Relaxed structures from a DFT study of Mg at the Σ3 (111)[1-10] symmetric tilt grain boundary in bcc Mo

They can include metastable forms and reference structures, such as a clean host or a free molecule. Learned potentials proposed many of the starting structures, and made any amorphous part.

A periodic cell (1 Mg and 127 Mo atoms), relaxed in r2SCAN:
128
Lattice="12.6031 0 0 0 12.6031 0 0 0 12.6031" pbc="T T T"
Mg 0 0.001 0
Mo 3.12 0.001 0
Mo 6.301 0.001 0
Mo 9.482 0 -0.001
Mo 0 3.121 0
Mo 3.155 3.156 -0.001
Mo 6.301 3.151 -0.001
Mo 9.447 3.156 0
Mo 0 6.302 0
Mo 3.15 6.303 -0.001
Mo 6.301 6.302 0
Mo 9.452 6.302 0
Mo 3.156 9.448 -0.001
Mo 9.447 9.448 0
Mo 0 9.483 -0.001
Mo 6.302 9.454 0
Mo 1.603 1.604 1.603
Mo 4.731 1.575 1.573
Mo 7.87 1.575 1.574
Mo 10.999 1.606 1.603
Mo 1.574 4.732 1.573
Mo 4.724 4.726 1.575
Mo 7.878 4.725 1.574
Mo 11.029 4.733 1.573
Mo 1.573 7.872 1.573
Mo 4.724 7.879 1.575
Mo 7.879 7.879 1.574
Mo 11.028 7.872 1.574
Mo 1.605 11 1.603
Mo 4.732 11.03 1.573
Mo 7.871 11.029 1.574
Mo 10.999 10.999 1.605
Mo -0.001 0.001 3.12
Mo 6.301 0.001 3.149
Mo 3.148 3.15 3.148
Mo 9.454 3.15 3.149
Mo 6.301 3.151 3.149
Mo 0 6.302 3.149
Mo 3.149 6.303 3.149
Mo 9.454 6.302 3.15
Mo 3.148 9.455 3.148
Mo 6.301 9.454 3.149
Mo 9.454 9.455 3.149
Mo 3.156 0 3.156
Mo 9.446 0.001 3.155
Mo 0 3.157 3.155
Mo 6.301 6.302 3.155
Mo 0 9.448 3.155
Mo 1.574 1.575 4.731
Mo 4.724 1.576 4.724
Mo 7.879 1.575 4.724
Mo 11.029 1.575 4.732
Mo 1.575 4.726 4.724
Mo 4.727 4.729 4.727
Mo 7.875 4.728 4.727
Mo 11.028 4.725 4.724
Mo 1.575 7.88 4.724
Mo 4.727 7.876 4.727
Mo 7.875 7.877 4.727
Mo 11.028 7.879 4.724
Mo 1.574 11.03 4.732
Mo 4.724 11.029 4.724
Mo 7.878 11.029 4.724
Mo 11.029 11.029 4.733
Mo 0 0.001 6.301
Mo 3.148 0.001 6.302
Mo 6.301 0.001 6.301
Mo 9.454 0.001 6.301
Mo 0 3.15 6.301
Mo 3.149 3.15 6.301
Mo 6.301 3.157 6.301
Mo 9.453 3.15 6.301
Mo 0 6.302 6.301
Mo 3.156 6.302 6.301
Mo 6.301 6.302 6.301
Mo 9.446 6.302 6.302
Mo 6.302 9.447 6.301
Mo -0.001 9.454 6.301
Mo 3.149 9.454 6.301
Mo 9.453 9.454 6.301
Mo 1.573 1.575 7.87
Mo 4.724 1.575 7.878
Mo 7.879 1.575 7.878
Mo 11.029 1.575 7.87
Mo 1.574 4.725 7.878
Mo 4.727 4.728 7.875
Mo 7.875 4.728 7.875
Mo 11.027 4.725 7.878
Mo 1.575 7.879 7.879
Mo 4.728 7.876 7.875
Mo 7.876 7.875 7.875
Mo 11.028 7.879 7.879
Mo 1.573 11.029 7.871
Mo 4.724 11.029 7.878
Mo 7.878 11.028 7.879
Mo 11.029 11.029 7.871
Mo 3.156 0 9.447
Mo 9.447 0.001 9.446
Mo 0 3.156 9.447
Mo 6.301 6.302 9.447
Mo -0.001 9.448 9.447
Mo 0 0 9.482
Mo 6.301 0.001 9.454
Mo 3.148 3.149 9.454
Mo 9.454 3.149 9.454
Mo 6.301 3.15 9.453
Mo -0.001 6.302 9.453
Mo 3.149 6.302 9.453
Mo 9.453 6.302 9.454
Mo 3.148 9.454 9.453
Mo 6.301 9.454 9.453
Mo 9.454 9.455 9.454
Mo 1.604 1.605 10.998
Mo 4.732 1.575 11.028
Mo 7.87 1.574 11.03
Mo 10.998 1.604 11
Mo 1.574 4.733 11.028
Mo 4.724 4.725 11.028
Mo 7.878 4.725 11.027
Mo 11.029 4.732 11.029
Mo 1.573 7.871 11.029
Mo 4.724 7.879 11.028
Mo 7.878 7.878 11.027
Mo 11.028 7.872 11.029
Mo 1.603 10.998 10.999
Mo 4.732 11.029 11.028
Mo 7.871 11.029 11.029
Mo 10.999 11 11

A periodic cell (1 Mg and 128 Mo atoms), relaxed in r2SCAN:
129
Lattice="12.6031 0 0 0 12.6031 0 0 0 12.6031" pbc="T T T"
Mo 6.336 0.014 0.006
Mo 9.437 0.014 0.008
Mo 12.535 0.028 0.021
Mo 3.119 3.212 0.02
Mo 6.283 3.172 0.009
Mo 9.421 3.166 0.01
Mo 12.547 3.203 0.009
Mo 3.132 6.308 0.008
Mo 6.287 6.303 0.006
Mo 9.433 6.315 0.007
Mo 12.581 6.327 0.01
Mo 3.131 9.405 0.009
Mo 9.445 9.462 0.008
Mo 12.575 9.464 0.013
Mo 6.31 9.438 0.052
Mg 2.67 0.484 0.467
Mo 4.728 1.631 1.624
Mo 7.849 1.589 1.583
Mo 10.954 1.606 1.599
Mo 7.849 4.74 1.583
Mo 1.542 4.795 1.598
Mo 4.699 4.76 1.587
Mo 10.989 4.761 1.587
Mo 1.555 7.9 1.585
Mo 4.707 7.884 1.588
Mo 7.854 7.894 1.584
Mo 11.008 7.9 1.583
Mo 1.519 11.025 1.622
Mo 7.865 11.042 1.588
Mo 10.99 11.05 1.589
Mo 4.707 11.043 1.656
Mo 1.331 1.818 1.81
Mo 9.43 6.319 3.145
Mo 3.119 0.029 3.205
Mo 6.286 0.017 3.166
Mo 9.422 0.016 3.16
Mo 12.547 0.014 3.196
Mo 3.131 3.203 3.195
Mo 6.271 3.162 3.153
Mo 9.412 3.172 3.165
Mo 12.523 3.225 3.221
Mo 3.129 6.328 3.161
Mo 6.279 6.31 3.151
Mo 12.577 6.336 3.167
Mo 3.127 9.464 3.168
Mo 6.283 9.465 3.16
Mo 9.438 9.47 3.151
Mo 12.587 9.479 3.155
Mo 7.849 1.589 4.734
Mo 4.703 4.739 4.732
Mo 7.853 4.734 4.728
Mo 10.995 4.754 4.749
Mo 1.555 7.901 4.736
Mo 4.705 7.889 4.721
Mo 7.868 7.881 4.708
Mo 11.014 7.895 4.729
Mo 4.707 11.041 4.743
Mo 7.859 11.043 4.721
Mo 11.01 11.047 4.733
Mo 1.541 1.606 4.789
Mo 4.699 1.593 4.752
Mo 10.989 1.594 4.754
Mo 1.554 4.761 4.753
Mo 1.552 11.05 4.753
Mo 3.131 0.015 6.305
Mo 6.287 0.014 6.296
Mo 9.433 0.01 6.31
Mo 12.583 0.016 6.321
Mo 3.131 3.167 6.321
Mo 6.28 3.157 6.304
Mo 9.431 3.152 6.312
Mo 12.578 3.171 6.331
Mo 3.132 6.315 6.31
Mo 6.289 6.287 6.281
Mo 9.468 6.28 6.273
Mo 12.597 6.318 6.313
Mo 3.131 9.462 6.299
Mo 6.298 9.451 6.25
Mo 9.462 9.458 6.28
Mo 12.591 9.47 6.305
Mo 4.698 7.847 7.843
Mo 7.967 7.782 7.777
Mo 4.716 11.031 7.834
Mo 7.896 11.048 7.845
Mo 1.555 1.589 7.895
Mo 4.705 1.595 7.877
Mo 7.856 1.59 7.887
Mo 11.008 1.589 7.894
Mo 1.556 4.74 7.894
Mo 4.704 4.727 7.883
Mo 7.867 4.713 7.875
Mo 11.014 4.734 7.89
Mo 1.555 7.893 7.89
Mo 11.035 7.88 7.874
Mo 1.549 11.041 7.879
Mo 11.02 11.043 7.884
Mo 6.584 9.156 9.158
Mo 3.131 0.013 9.41
Mo 6.312 0.066 9.428
Mo 6.297 6.254 9.444
Mo 3.084 9.441 9.437
Mo 9.492 9.45 9.445
Mo 9.445 0.013 9.455
Mo 12.575 0.017 9.458
Mo 3.129 3.172 9.459
Mo 6.284 3.167 9.459
Mo 9.438 3.157 9.464
Mo 12.588 3.161 9.472
Mo 3.132 6.304 9.456
Mo 9.462 6.285 9.453
Mo 12.591 6.31 9.464
Mo 12.58 9.465 9.46
Mo 5.261 10.503 10.48
Mo 1.512 1.631 11.017
Mo 7.864 1.595 11.035
Mo 10.988 1.593 11.044
Mo 4.704 1.656 11.037
Mo 4.708 4.747 11.035
Mo 7.86 4.727 11.038
Mo 11.011 4.738 11.04
Mo 1.553 4.759 11.044
Mo 4.718 7.842 11.024
Mo 7.9 7.846 11.045
Mo 1.551 7.884 11.037
Mo 11.021 7.889 11.037
Mo 1.483 11.043 11.039
Mo 7.909 11.03 11.025
Mo 11 11.04 11.037
Mo 3.957 11.774 11.787

A periodic cell (1 Mg and 119 Mo atoms), relaxed in r2SCAN with the first 20 atoms held:
120
Lattice="8.9117 0 0 4.4559 7.7178 0 0 0 27.8113" pbc="T T T"
Mo 3.343 1.931 0.007
Mo 7.799 1.931 0.007
Mo 5.571 5.79 0.007
Mo 10.027 5.79 0.007
Mo 1.059 0.777 1.217
Mo 5.514 0.777 1.217
Mo 3.287 4.636 1.217
Mo 7.742 4.636 1.217
Mo 5.517 3.34 1.918
Mo 9.973 3.34 1.918
Mo 7.745 7.199 1.918
Mo 12.201 7.199 1.918
Mo 5.622 3.091 25.906
Mo 10.078 3.091 25.906
Mo 7.85 6.95 25.906
Mo 12.306 6.95 25.906
Mo 1.17 0.511 26.603
Mo 5.626 0.511 26.603
Mo 3.398 4.37 26.603
Mo 7.854 4.37 26.603
Mo 3.286 2.06 2.858
Mo 7.742 2.06 2.857
Mo 5.514 5.921 2.858
Mo 9.97 5.92 2.858
Mo 1.063 0.765 3.787
Mo 5.519 0.765 3.786
Mo 3.291 4.626 3.786
Mo 7.747 4.625 3.788
Mo 5.517 3.343 4.676
Mo 9.972 3.343 4.676
Mo 7.745 7.201 4.678
Mo 12.201 7.202 4.679
Mo 3.289 2.053 5.577
Mo 7.745 2.051 5.577
Mo 5.515 5.911 5.577
Mo 9.975 5.911 5.577
Mo 1.067 0.766 6.499
Mo 5.515 0.766 6.5
Mo 3.291 4.618 6.499
Mo 7.746 4.622 6.498
Mo 5.522 3.336 7.404
Mo 9.974 3.336 7.404
Mo 7.748 7.192 7.4
Mo 12.204 7.193 7.407
Mo 3.293 2.047 8.324
Mo 7.749 2.045 8.318
Mo 5.516 5.909 8.317
Mo 9.98 5.908 8.318
Mo 1.066 0.76 9.225
Mo 5.519 0.759 9.225
Mo 3.293 4.614 9.224
Mo 7.749 4.617 9.226
Mo 5.533 3.328 10.112
Mo 9.972 3.327 10.115
Mo 7.752 7.171 10.109
Mo 12.206 7.184 10.127
Mo 3.295 2.039 11.042
Mo 7.751 2.027 11.039
Mo 5.502 5.909 11.036
Mo 9.997 5.906 11.037
Mo 1.081 0.751 11.989
Mo 5.513 0.753 11.992
Mo 3.298 4.6 11.99
Mo 7.758 4.596 11.97
Mo 9.939 3.345 12.697
Mo 5.574 3.353 12.679
Mo 7.751 7.107 12.651
Mo 12.207 7.181 12.696
Mg 3.347 1.932 13.912
Mo 7.799 1.903 13.904
Mo 5.55 5.801 13.92
Mo 10.049 5.8 13.914
Mo 5.672 3.135 15.15
Mo 7.848 6.917 15.121
Mo 12.303 6.964 15.125
Mo 10.012 3.144 15.169
Mo 1.171 0.544 15.832
Mo 5.614 0.541 15.834
Mo 3.39 4.382 15.83
Mo 7.841 4.404 15.853
Mo 3.392 1.817 16.782
Mo 7.847 1.795 16.787
Mo 5.608 5.685 16.784
Mo 10.091 5.688 16.786
Mo 5.628 3.112 17.712
Mo 10.065 3.112 17.714
Mo 7.847 6.957 17.708
Mo 12.305 6.963 17.695
Mo 1.169 0.527 18.598
Mo 5.62 0.527 18.598
Mo 3.394 4.383 18.599
Mo 7.85 4.385 18.597
Mo 3.394 1.813 19.498
Mo 7.85 1.808 19.505
Mo 5.62 5.674 19.504
Mo 10.082 5.675 19.504
Mo 5.625 3.096 20.42
Mo 10.077 3.096 20.421
Mo 7.851 6.952 20.419
Mo 12.306 6.954 20.415
Mo 1.172 0.522 21.323
Mo 5.62 0.522 21.323
Mo 3.396 4.374 21.322
Mo 7.852 4.38 21.324
Mo 3.397 1.8 22.245
Mo 7.853 1.8 22.245
Mo 5.624 5.661 22.244
Mo 10.082 5.661 22.245
Mo 5.626 3.087 23.146
Mo 10.081 3.087 23.146
Mo 7.854 6.945 23.146
Mo 12.31 6.945 23.143
Mo 1.167 0.519 24.036
Mo 5.624 0.52 24.036
Mo 3.396 4.38 24.036
Mo 7.851 4.379 24.034
Mo 3.398 1.795 24.964
Mo 7.854 1.795 24.965
Mo 5.626 5.655 24.965
Mo 10.083 5.655 24.965

A periodic cell (1 Mg and 119 Mo atoms), relaxed in r2SCAN with the first 20 atoms held:
120
Lattice="8.9117 0 0 4.4559 7.7178 0 0 0 27.8113" pbc="T T T"
Mo 3.343 1.931 0.007
Mo 7.799 1.931 0.007
Mo 5.571 5.79 0.007
Mo 10.027 5.79 0.007
Mo 1.059 0.777 1.217
Mo 5.514 0.777 1.217
Mo 3.287 4.636 1.217
Mo 7.742 4.636 1.217
Mo 5.517 3.34 1.918
Mo 9.973 3.34 1.918
Mo 7.745 7.199 1.918
Mo 12.201 7.199 1.918
Mo 5.622 3.091 25.906
Mo 10.078 3.091 25.906
Mo 7.85 6.95 25.906
Mo 12.306 6.95 25.906
Mo 1.17 0.511 26.603
Mo 5.626 0.511 26.603
Mo 3.398 4.37 26.603
Mo 7.854 4.37 26.603
Mo 3.288 2.062 2.857
Mo 7.741 2.063 2.856
Mo 5.514 5.92 2.857
Mo 9.97 5.921 2.863
Mo 1.063 0.768 3.786
Mo 5.519 0.768 3.788
Mo 3.291 4.626 3.789
Mo 7.746 4.626 3.789
Mo 5.517 3.346 4.678
Mo 9.973 3.34 4.679
Mo 7.74 7.208 4.681
Mo 12.206 7.208 4.68
Mo 3.29 2.056 5.585
Mo 7.744 2.055 5.585
Mo 5.517 5.915 5.583
Mo 9.973 5.914 5.576
Mo 1.062 0.77 6.519
Mo 5.519 0.763 6.497
Mo 3.285 4.63 6.5
Mo 7.752 4.629 6.499
Mo 5.519 3.34 7.408
Mo 9.975 3.344 7.404
Mo 7.75 7.197 7.405
Mo 12.2 7.196 7.405
Mo 3.3 2.057 8.323
Mo 7.739 2.058 8.323
Mo 5.521 5.906 8.323
Mo 9.974 5.917 8.335
Mo 1.063 0.765 9.217
Mo 5.52 0.76 9.22
Mo 3.287 4.625 9.222
Mo 7.752 4.625 9.221
Mo 5.522 3.332 10.107
Mo 9.978 3.3 10.121
Mo 7.714 7.206 10.132
Mo 12.24 7.205 10.127
Mo 9.975 5.907 11.01
Mo 3.317 2.061 11.057
Mo 7.726 2.061 11.056
Mo 5.521 5.873 11.06
Mo 5.526 0.757 11.936
Mo 3.303 4.606 11.943
Mo 7.745 4.604 11.943
Mg 1.068 0.747 12.277
Mo 5.517 3.326 12.735
Mo 9.977 3.438 12.722
Mo 7.851 7.132 12.72
Mo 12.102 7.133 12.722
Mo 10.024 5.806 13.847
Mo 3.358 1.933 13.879
Mo 7.782 1.94 13.887
Mo 5.577 5.777 13.88
Mo 10.082 3.075 15.137
Mo 12.345 6.979 15.144
Mo 5.629 3.102 15.158
Mo 7.819 6.979 15.151
Mo 5.625 0.53 15.829
Mo 3.395 4.393 15.824
Mo 7.857 4.395 15.829
Mo 1.171 0.535 15.865
Mo 10.087 5.672 16.733
Mo 3.406 1.817 16.774
Mo 7.853 1.816 16.775
Mo 5.629 5.664 16.777
Mo 5.625 3.103 17.708
Mo 10.082 3.111 17.704
Mo 7.859 6.959 17.707
Mo 12.305 6.959 17.704
Mo 1.173 0.524 18.588
Mo 5.629 0.517 18.588
Mo 3.396 4.385 18.59
Mo 7.863 4.385 18.589
Mo 3.401 1.811 19.497
Mo 7.856 1.811 19.497
Mo 5.629 5.668 19.497
Mo 10.085 5.669 19.499
Mo 5.629 3.093 20.414
Mo 10.084 3.09 20.415
Mo 7.854 6.954 20.415
Mo 12.314 6.954 20.415
Mo 1.173 0.518 21.322
Mo 5.628 0.519 21.32
Mo 3.401 4.377 21.32
Mo 7.856 4.377 21.32
Mo 3.401 1.8 22.242
Mo 7.856 1.8 22.242
Mo 5.628 5.658 22.242
Mo 10.084 5.658 22.238
Mo 5.628 3.085 23.144
Mo 10.084 3.086 23.144
Mo 7.857 6.944 23.144
Mo 12.312 6.944 23.144
Mo 1.169 0.52 24.033
Mo 5.626 0.519 24.032
Mo 3.397 4.379 24.033
Mo 7.854 4.379 24.032
Mo 3.4 1.795 24.965
Mo 7.856 1.795 24.965
Mo 5.628 5.654 24.965
Mo 10.083 5.654 24.966

A periodic cell (1 Mg and 119 Mo atoms), relaxed in r2SCAN with the first 20 atoms held:
120
Lattice="8.9117 0 0 4.4559 7.7178 0 0 0 27.8113" pbc="T T T"
Mo 3.343 1.931 0.007
Mo 7.799 1.931 0.007
Mo 5.571 5.79 0.007
Mo 10.027 5.79 0.007
Mo 1.059 0.777 1.217
Mo 5.514 0.777 1.217
Mo 3.287 4.636 1.217
Mo 7.742 4.636 1.217
Mo 5.517 3.34 1.918
Mo 9.973 3.34 1.918
Mo 7.745 7.199 1.918
Mo 12.201 7.199 1.918
Mo 5.622 3.091 25.906
Mo 10.078 3.091 25.906
Mo 7.85 6.95 25.906
Mo 12.306 6.95 25.906
Mo 1.17 0.511 26.603
Mo 5.626 0.511 26.603
Mo 3.398 4.37 26.603
Mo 7.854 4.37 26.603
Mo 3.286 2.062 2.858
Mo 7.742 2.062 2.858
Mo 5.514 5.921 2.858
Mo 9.971 5.921 2.857
Mo 1.064 0.767 3.789
Mo 5.52 0.767 3.789
Mo 3.292 4.627 3.79
Mo 7.748 4.627 3.79
Mo 5.518 3.346 4.678
Mo 9.974 3.347 4.678
Mo 7.746 7.204 4.678
Mo 12.201 7.204 4.678
Mo 3.291 2.055 5.58
Mo 7.746 2.055 5.579
Mo 5.519 5.914 5.581
Mo 9.975 5.914 5.583
Mo 1.064 0.768 6.5
Mo 5.52 0.769 6.501
Mo 3.293 4.626 6.501
Mo 7.748 4.626 6.501
Mo 5.521 3.34 7.408
Mo 9.977 3.338 7.406
Mo 7.747 7.201 7.407
Mo 12.207 7.201 7.407
Mo 3.296 2.055 8.325
Mo 7.749 2.055 8.324
Mo 5.522 5.913 8.324
Mo 9.978 5.914 8.322
Mo 1.068 0.764 9.234
Mo 5.522 0.759 9.233
Mo 3.29 4.628 9.234
Mo 7.756 4.628 9.233
Mo 5.527 3.329 10.114
Mo 9.982 3.337 10.114
Mo 7.761 7.185 10.119
Mo 12.204 7.186 10.119
Mo 3.303 2.052 11.048
Mo 7.747 2.053 11.045
Mo 5.526 5.905 11.049
Mo 9.982 5.912 11.089
Mo 1.074 0.755 11.957
Mo 5.528 0.751 12.001
Mo 3.298 4.615 11.993
Mo 7.762 4.616 11.992
Mo 5.529 3.331 12.661
Mo 9.982 3.29 12.667
Mo 7.728 7.202 12.685
Mo 12.243 7.207 12.679
Mo 3.354 1.94 13.948
Mo 7.796 1.938 13.945
Mo 5.572 5.764 13.939
Mo 10.038 5.773 13.977
Mo 5.619 3.097 15.085
Mo 10.079 3.217 15.099
Mo 7.943 6.902 15.101
Mo 12.207 6.899 15.1
Mg 1.161 0.537 15.548
Mo 5.619 0.542 15.88
Mo 3.398 4.39 15.885
Mo 7.84 4.389 15.881
Mo 3.419 1.828 16.766
Mo 7.824 1.829 16.764
Mo 5.622 5.644 16.766
Mo 10.079 5.669 16.814
Mo 5.623 3.101 17.715
Mo 10.077 3.063 17.689
Mo 7.821 6.977 17.701
Mo 12.336 6.98 17.697
Mo 1.169 0.522 18.606
Mo 5.625 0.518 18.601
Mo 3.393 4.384 18.603
Mo 7.857 4.385 18.602
Mo 3.404 1.814 19.498
Mo 7.846 1.814 19.498
Mo 5.625 5.659 19.499
Mo 10.082 5.665 19.488
Mo 5.625 3.093 20.415
Mo 10.081 3.096 20.418
Mo 7.857 6.95 20.418
Mo 12.305 6.95 20.418
Mo 1.171 0.517 21.303
Mo 5.626 0.512 21.322
Mo 3.393 4.38 21.324
Mo 7.858 4.38 21.324
Mo 3.399 1.8 22.237
Mo 7.854 1.8 22.237
Mo 5.626 5.659 22.238
Mo 10.082 5.659 22.246
Mo 5.627 3.085 23.145
Mo 10.083 3.079 23.142
Mo 7.85 6.947 23.142
Mo 12.315 6.947 23.142
Mo 1.169 0.519 24.037
Mo 5.624 0.52 24.033
Mo 3.397 4.378 24.034
Mo 7.852 4.377 24.034
Mo 3.4 1.796 24.966
Mo 7.854 1.795 24.966
Mo 5.627 5.653 24.965
Mo 10.083 5.653 24.96

A periodic cell (1 Mg and 119 Mo atoms), relaxed in r2SCAN with the first 20 atoms held:
120
Lattice="8.9117 0 0 4.4559 7.7178 0 0 0 27.8113" pbc="T T T"
Mo 3.343 1.931 0.007
Mo 7.799 1.931 0.007
Mo 5.571 5.79 0.007
Mo 10.027 5.79 0.007
Mo 1.059 0.777 1.217
Mo 5.514 0.777 1.217
Mo 3.287 4.636 1.217
Mo 7.742 4.636 1.217
Mo 5.517 3.34 1.918
Mo 9.973 3.34 1.918
Mo 7.745 7.199 1.918
Mo 12.201 7.199 1.918
Mo 5.622 3.091 25.906
Mo 10.078 3.091 25.906
Mo 7.85 6.95 25.906
Mo 12.306 6.95 25.906
Mo 1.17 0.511 26.603
Mo 5.626 0.511 26.603
Mo 3.398 4.37 26.603
Mo 7.854 4.37 26.603
Mo 3.284 2.067 2.857
Mo 7.739 2.067 2.858
Mo 5.512 5.925 2.857
Mo 9.968 5.925 2.857
Mo 1.065 0.779 3.793
Mo 5.511 0.779 3.793
Mo 3.287 4.629 3.793
Mo 7.743 4.634 3.791
Mo 5.514 3.357 4.685
Mo 9.965 3.357 4.685
Mo 7.74 7.214 4.683
Mo 12.196 7.215 4.676
Mo 3.283 2.07 5.594
Mo 7.739 2.064 5.582
Mo 5.506 5.931 5.583
Mo 9.971 5.931 5.583
Mo 1.052 0.782 6.497
Mo 5.515 0.782 6.497
Mo 3.283 4.648 6.497
Mo 7.739 4.644 6.511
Mo 5.52 3.367 7.406
Mo 9.956 3.366 7.405
Mo 7.738 7.208 7.408
Mo 12.195 7.218 7.421
Mo 3.282 2.077 8.29
Mo 7.738 2.063 8.319
Mo 5.497 5.942 8.319
Mo 9.978 5.942 8.319
Mo 1.072 0.802 9.247
Mo 5.491 0.802 9.245
Mo 3.281 4.626 9.248
Mo 7.737 4.648 9.236
Mo 5.554 3.383 10.112
Mo 9.928 3.38 10.111
Mo 7.738 7.158 10.11
Mo 12.195 7.216 10.111
Mg 3.285 2.067 11.075
Mo 7.735 2.092 11.062
Mo 5.518 5.935 11.058
Mo 9.955 5.937 11.056
Mo 1 0.763 12.018
Mo 5.569 0.758 12.023
Mo 3.282 4.699 12.004
Mo 7.739 4.647 12.082
Mo 5.458 3.341 12.686
Mo 10.01 3.345 12.677
Mo 12.193 7.22 12.684
Mo 7.735 7.266 12.686
Mo 3.341 1.927 13.925
Mo 5.567 5.774 13.941
Mo 10.031 5.771 13.944
Mo 7.804 1.926 13.956
Mo 5.656 3.071 15.115
Mo 10.059 3.071 15.115
Mo 7.858 6.902 15.105
Mo 12.311 6.927 15.107
Mo 1.177 0.5 15.833
Mo 5.622 0.5 15.836
Mo 3.4 4.348 15.823
Mo 7.856 4.358 15.863
Mo 3.403 1.778 16.768
Mo 7.858 1.77 16.78
Mo 5.625 5.64 16.772
Mo 10.092 5.639 16.774
Mo 5.624 3.072 17.699
Mo 10.085 3.072 17.698
Mo 7.854 6.934 17.7
Mo 12.311 6.93 17.694
Mo 1.178 0.495 18.592
Mo 5.626 0.495 18.592
Mo 3.402 4.35 18.592
Mo 7.857 4.354 18.588
Mo 3.401 1.785 19.494
Mo 7.857 1.783 19.494
Mo 5.628 5.643 19.493
Mo 10.087 5.643 19.493
Mo 5.629 3.072 20.414
Mo 10.083 3.072 20.414
Mo 7.856 6.929 20.414
Mo 12.312 6.931 20.414
Mo 1.173 0.499 21.319
Mo 5.628 0.499 21.32
Mo 3.401 4.359 21.319
Mo 7.857 4.359 21.322
Mo 3.4 1.785 22.238
Mo 7.857 1.785 22.241
Mo 5.628 5.644 22.24
Mo 10.085 5.644 22.239
Mo 5.628 3.073 23.144
Mo 10.085 3.073 23.143
Mo 7.856 6.933 23.144
Mo 12.312 6.933 23.143
Mo 1.17 0.511 24.033
Mo 5.625 0.511 24.033
Mo 3.397 4.37 24.032
Mo 7.853 4.37 24.033
Mo 3.4 1.79 24.966
Mo 7.856 1.79 24.965
Mo 5.627 5.649 24.965
Mo 10.084 5.649 24.965

A periodic cell (1 Mg and 119 Mo atoms), relaxed in r2SCAN with the first 20 atoms held:
120
Lattice="8.9117 0 0 4.4559 7.7178 0 0 0 27.8113" pbc="T T T"
Mo 3.343 1.931 0.007
Mo 7.799 1.931 0.007
Mo 5.571 5.79 0.007
Mo 10.027 5.79 0.007
Mo 1.059 0.777 1.217
Mo 5.514 0.777 1.217
Mo 3.287 4.636 1.217
Mo 7.742 4.636 1.217
Mo 5.517 3.34 1.918
Mo 9.973 3.34 1.918
Mo 7.745 7.199 1.918
Mo 12.201 7.199 1.918
Mo 5.622 3.091 25.906
Mo 10.078 3.091 25.906
Mo 7.85 6.95 25.906
Mo 12.306 6.95 25.906
Mo 1.17 0.511 26.603
Mo 5.626 0.511 26.603
Mo 3.398 4.37 26.603
Mo 7.854 4.37 26.603
Mo 3.284 2.066 2.856
Mo 7.739 2.066 2.857
Mo 5.511 5.925 2.857
Mo 9.968 5.925 2.857
Mo 1.059 0.774 3.79
Mo 5.515 0.774 3.79
Mo 3.287 4.633 3.79
Mo 7.743 4.633 3.79
Mo 5.511 3.355 4.678
Mo 9.967 3.355 4.678
Mo 7.739 7.214 4.679
Mo 12.195 7.214 4.68
Mo 3.282 2.067 5.584
Mo 7.738 2.067 5.581
Mo 5.509 5.926 5.582
Mo 9.966 5.926 5.582
Mo 1.054 0.783 6.502
Mo 5.51 0.783 6.502
Mo 3.281 4.642 6.502
Mo 7.737 4.642 6.5
Mo 5.51 3.359 7.408
Mo 9.964 3.359 7.408
Mo 7.737 7.215 7.408
Mo 12.193 7.217 7.408
Mo 3.28 2.075 8.327
Mo 7.735 2.075 8.328
Mo 5.507 5.935 8.328
Mo 9.964 5.935 8.328
Mo 1.053 0.792 9.23
Mo 5.504 0.791 9.231
Mo 3.278 4.645 9.231
Mo 7.735 4.647 9.235
Mo 5.507 3.352 10.124
Mo 9.967 3.352 10.123
Mo 7.737 7.216 10.125
Mo 12.192 7.214 10.127
Mo 7.734 2.073 11.05
Mo 5.5 5.941 11.043
Mo 9.967 5.941 11.047
Mo 3.278 2.079 11.053
Mo 1.06 0.788 11.992
Mo 5.503 0.787 11.999
Mo 3.281 4.637 11.986
Mo 7.738 4.643 11.961
Mo 5.524 3.379 12.708
Mo 9.945 3.374 12.714
Mo 7.73 7.195 12.705
Mo 12.193 7.219 12.712
Mo 3.341 1.929 13.899
Mo 7.791 1.931 13.885
Mo 5.575 5.796 13.872
Mo 10.016 5.798 13.882
Mo 5.591 3.035 15.134
Mo 10.127 3.04 15.134
Mo 12.313 6.927 15.135
Mo 7.866 6.969 15.145
Mo 7.859 4.356 15.743
Mo 1.129 0.465 15.805
Mo 5.676 0.471 15.816
Mo 3.405 4.426 15.8
Mg 3.401 1.791 16.747
Mo 7.862 1.79 16.765
Mo 5.64 5.632 16.761
Mo 10.085 5.631 16.765
Mo 5.675 3.1 17.712
Mo 10.038 3.102 17.712
Mo 7.858 6.888 17.712
Mo 12.314 6.936 17.71
Mo 1.198 0.507 18.574
Mo 5.61 0.509 18.574
Mo 3.406 4.337 18.578
Mo 7.86 4.357 18.585
Mo 3.404 1.788 19.532
Mo 7.859 1.774 19.503
Mo 5.619 5.654 19.503
Mo 10.1 5.654 19.503
Mo 5.641 3.078 20.416
Mo 10.076 3.078 20.415
Mo 7.859 6.921 20.416
Mo 12.314 6.936 20.401
Mo 1.171 0.5 21.325
Mo 5.634 0.5 21.326
Mo 3.402 4.366 21.324
Mo 7.858 4.361 21.31
Mo 3.402 1.786 22.228
Mo 7.858 1.783 22.239
Mo 5.624 5.648 22.238
Mo 10.091 5.648 22.238
Mo 5.631 3.077 23.137
Mo 10.083 3.076 23.137
Mo 7.857 6.933 23.139
Mo 12.313 6.934 23.146
Mo 1.175 0.515 24.029
Mo 5.621 0.515 24.029
Mo 3.398 4.365 24.029
Mo 7.854 4.372 24.032
Mo 3.4 1.791 24.966
Mo 7.856 1.79 24.965
Mo 5.628 5.649 24.965
Mo 10.084 5.649 24.965
